Relaxed structures: Fr4Br3I

In Fr4Br3I, every Fr atom was replaced by Rb or Cs. Each began in the structure of Fr4Br3I, and the atoms and the lattice relaxed within its symmetry.

Fr4Br3I (Cmmm), relaxed in PBEsol (our DFT code):
{"group": "Cmmm", "cell": {"a": 10.553, "b": 14.905, "c": 5.262}, "sites": [["Br", "2d", 0, 0, 0.5], ["Br", "4e", 0.25, 0.25, 0], ["Fr", "4g", 0.2387, 0, 0], ["Fr", "4j", 0, 0.2446, 0.5], ["I", "2c", 0, 0.5, 0.5]]}

Fr4Br3I (Cmmm), relaxed in r2SCAN+SOC (our DFT code):
{"group": "Cmmm", "cell": {"a": 10.725, "b": 15.163, "c": 5.359}, "sites": [["Br", "2d", 0, 0, 0.5], ["Br", "4e", 0.25, 0.25, 0], ["Fr", "4g", 0.2382, 0, 0], ["Fr", "4j", 0, 0.2443, 0.5], ["I", "2c", 0, 0.5, 0.5]]}

Fr4Br3I (Cmmm), relaxed in LC-ωPBE (our DFT code):
{"group": "Cmmm", "cell": {"a": 10.727, "b": 15.165, "c": 5.358}, "sites": [["Br", "2d", 0, 0, 0.5], ["Br", "4e", 0.25, 0.25, 0], ["Fr", "4g", 0.239, 0, 0], ["Fr", "4j", 0, 0.2447, 0.5], ["I", "2c", 0, 0.5, 0.5]]}

Fr4Br3I (Cmmm), relaxed in HSE06 (VASP):
{"group": "Cmmm", "cell": {"a": 10.767, "b": 15.225, "c": 5.38}, "sites": [["Br", "2d", 0, 0, 0.5], ["Br", "4e", 0.25, 0.25, 0], ["Fr", "4g", 0.2392, 0, 0], ["Fr", "4j", 0, 0.2448, 0.5], ["I", "2c", 0, 0.5, 0.5]]}

Rb4Br3I (Cmmm), relaxed in PBEsol (our DFT code):
{"group": "Cmmm", "cell": {"a": 9.855, "b": 13.925, "c": 4.918}, "sites": [["Br", "2d", 0, 0, 0.5], ["Br", "4e", 0.25, 0.25, 0], ["I", "2c", 0, 0.5, 0.5], ["Rb", "4g", 0.2384, 0, 0], ["Rb", "4j", 0, 0.2444, 0.5]]}

Rb4Br3I (Cmmm), relaxed in r2SCAN+SOC (our DFT code):
{"group": "Cmmm", "cell": {"a": 9.974, "b": 14.1, "c": 4.983}, "sites": [["Br", "2d", 0, 0, 0.5], ["Br", "4e", 0.25, 0.25, 0], ["I", "2c", 0, 0.5, 0.5], ["Rb", "4g", 0.2383, 0, 0], ["Rb", "4j", 0, 0.2444, 0.5]]}

Rb4Br3I (Cmmm), relaxed in LC-ωPBE (our DFT code):
{"group": "Cmmm", "cell": {"a": 10.005, "b": 14.143, "c": 4.997}, "sites": [["Br", "2d", 0, 0, 0.5], ["Br", "4e", 0.25, 0.25, 0], ["I", "2c", 0, 0.5, 0.5], ["Rb", "4g", 0.2388, 0, 0], ["Rb", "4j", 0, 0.2446, 0.5]]}

Rb4Br3I (Cmmm), relaxed in HSE06 (VASP):
{"group": "Cmmm", "cell": {"a": 10.042, "b": 14.199, "c": 5.017}, "sites": [["Br", "2d", 0, 0, 0.5], ["Br", "4e", 0.25, 0.25, 0], ["I", "2c", 0, 0.5, 0.5], ["Rb", "4g", 0.2388, 0, 0], ["Rb", "4j", 0, 0.2446, 0.5]]}

Cs4Br3I (Cmmm), relaxed in PBEsol (our DFT code):
{"group": "Cmmm", "cell": {"a": 10.348, "b": 14.621, "c": 5.163}, "sites": [["Br", "2d", 0, 0, 0.5], ["Br", "4e", 0.25, 0.25, 0], ["Cs", "4g", 0.2384, 0, 0], ["Cs", "4j", 0, 0.2444, 0.5], ["I", "2c", 0, 0.5, 0.5]]}

Cs4Br3I (Cmmm), relaxed in r2SCAN+SOC (our DFT code):
{"group": "Cmmm", "cell": {"a": 10.52, "b": 14.877, "c": 5.258}, "sites": [["Br", "2d", 0, 0, 0.5], ["Br", "4e", 0.25, 0.25, 0], ["Cs", "4g", 0.2383, 0, 0], ["Cs", "4j", 0, 0.2444, 0.5], ["I", "2c", 0, 0.5, 0.5]]}

Cs4Br3I (Cmmm), relaxed in LC-ωPBE (our DFT code):
{"group": "Cmmm", "cell": {"a": 10.534, "b": 14.895, "c": 5.263}, "sites": [["Br", "2d", 0, 0, 0.5], ["Br", "4e", 0.25, 0.25, 0], ["Cs", "4g", 0.2389, 0, 0], ["Cs", "4j", 0, 0.2447, 0.5], ["I", "2c", 0, 0.5, 0.5]]}

Cs4Br3I (Cmmm), relaxed in HSE06 (VASP):
{"group": "Cmmm", "cell": {"a": 10.57, "b": 14.95, "c": 5.285}, "sites": [["Br", "2d", 0, 0, 0.5], ["Br", "4e", 0.25, 0.25, 0], ["Cs", "4g", 0.2389, 0, 0], ["Cs", "4j", 0, 0.2447, 0.5], ["I", "2c", 0, 0.5, 0.5]]}

Cs4Br3I (Cmmm), held on the lattice of Fr4Br3I, relaxed in r2SCAN (our DFT code):
{"group": "Cmmm", "cell": {"a": 10.741, "b": 15.187, "c": 5.366}, "sites": [["Br", "2d", 0, 0, 0.5], ["Br", "4e", 0.25, 0.25, 0], ["Cs", "4g", 0.2389, 0, 0], ["Cs", "4j", 0, 0.2447, 0.5], ["I", "2c", 0, 0.5, 0.5]]}

Cs4Br3I (Cmmm), held on the lattice of Fr4Br3I, relaxed in PBEsol (our DFT code):
{"group": "Cmmm", "cell": {"a": 10.554, "b": 14.905, "c": 5.262}, "sites": [["Br", "2d", 0, 0, 0.5], ["Br", "4e", 0.25, 0.25, 0], ["Cs", "4g", 0.239, 0, 0], ["Cs", "4j", 0, 0.2447, 0.5], ["I", "2c", 0, 0.5, 0.5]]}

Cs4Br3I (Cmmm), held on the lattice of Fr4Br3I, relaxed in r2SCAN+SOC (our DFT code):
{"group": "Cmmm", "cell": {"a": 10.725, "b": 15.163, "c": 5.358}, "sites": [["Br", "2d", 0, 0, 0.5], ["Br", "4e", 0.25, 0.25, 0], ["Cs", "4g", 0.2389, 0, 0], ["Cs", "4j", 0, 0.2446, 0.5], ["I", "2c", 0, 0.5, 0.5]]}

Cs4Br3I (Cmmm), held on the lattice of Fr4Br3I, relaxed in LC-ωPBE (our DFT code):
{"group": "Cmmm", "cell": {"a": 10.728, "b": 15.164, "c": 5.358}, "sites": [["Br", "2d", 0, 0, 0.5], ["Br", "4e", 0.25, 0.25, 0], ["Cs", "4g", 0.2392, 0, 0], ["Cs", "4j", 0, 0.2448, 0.5], ["I", "2c", 0, 0.5, 0.5]]}

Cs4Br3I (Cmmm), held on the lattice of Fr4Br3I, relaxed in HSE06 (VASP):
{"group": "Cmmm", "cell": {"a": 10.769, "b": 15.225, "c": 5.38}, "sites": [["Br", "2d", 0, 0, 0.5], ["Br", "4e", 0.25, 0.25, 0], ["Cs", "4g", 0.2392, 0, 0], ["Cs", "4j", 0, 0.2448, 0.5], ["I", "2c", 0, 0.5, 0.5]]}
